Relaxed surfaces of Ag33Rb4 (P-3)

Miller indices refer to the conventional cell with roughly a = 5.0 Å, c = 40.5 Å. A slab's termination, or an adsorbate's site, needn't be the most stable one. Unless it was free, the lattice is the bulk crystal's, which may come from another functional.

A (0001) slab (Ag33Rb4), relaxed in r2SCAN+rVV10 with the first 31 atoms held:
37
Lattice="4.9643 0 0 -2.4821 4.2992 0 0 0 54.1205" pbc="T T F"
Ag 3.314 0 13.362
Ag 0.825 1.43 13.362
Ag -1.657 2.87 13.362
Ag 0 0 15.727
Ag 2.482 1.433 15.721
Ag 0 2.866 15.722
Ag 1.655 0 18.09
Ag -0.828 1.434 18.09
Ag 1.655 2.866 18.09
Ag 3.31 0 20.458
Ag 0.827 1.433 20.458
Ag -1.655 2.866 20.458
Ag 0 0 22.825
Ag 2.482 1.433 22.825
Ag 0 2.866 22.825
Ag 1.655 0 25.192
Ag -0.827 1.433 25.192
Ag 1.655 2.866 25.192
Ag 3.309 0 27.56
Ag 0.828 1.434 27.56
Ag -1.654 2.866 27.56
Ag 0 0 29.923
Ag 2.482 1.433 29.928
Ag 0 2.866 29.929
Ag 1.651 0 32.288
Ag -0.825 1.43 32.288
Ag 1.657 2.87 32.288
Ag 3.293 0 34.669
Ag 0.836 1.448 34.669
Ag -1.646 2.852 34.669
Rb 0 0 37.7
Rb 0 0 7.999
Ag 1.675 0 10.983
Ag -0.837 1.45 10.983
Ag 1.645 2.849 10.983
Rb 0 2.866 41.972
Rb 2.482 1.433 46.098

A (0001) slab (Ag33Rb4), relaxed in r2SCAN+rVV10:
37
Lattice="4.9643 0 0 -2.4821 4.2992 0 0 0 54.2143" pbc="T T F"
Rb 2.482 1.433 8.046
Rb 0 0 12.255
Ag 1.674 0 15.271
Ag -0.837 1.45 15.271
Ag 1.645 2.85 15.271
Ag 3.314 0 17.644
Ag 0.825 1.429 17.644
Ag -1.657 2.87 17.644
Ag 0 0 20.007
Ag 2.482 1.433 20.001
Ag 0 2.866 20.002
Ag 1.655 0 22.371
Ag -0.828 1.434 22.371
Ag 1.655 2.866 22.371
Ag 3.31 0 24.74
Ag 0.827 1.433 24.74
Ag -1.655 2.866 24.74
Ag 0 0 27.107
Ag 2.482 1.433 27.107
Ag 0 2.866 27.107
Ag 1.655 0 29.474
Ag -0.827 1.433 29.474
Ag 1.655 2.866 29.474
Ag 3.309 0 31.843
Ag 0.828 1.434 31.843
Ag -1.654 2.866 31.843
Ag 0 0 34.207
Ag 2.482 1.433 34.212
Ag 0 2.866 34.213
Ag 1.65 0 36.57
Ag -0.825 1.429 36.57
Ag 1.657 2.87 36.57
Ag 3.29 0 38.943
Ag 0.837 1.45 38.943
Ag -1.645 2.85 38.943
Rb 0 0 41.96
Rb 0 2.866 46.168
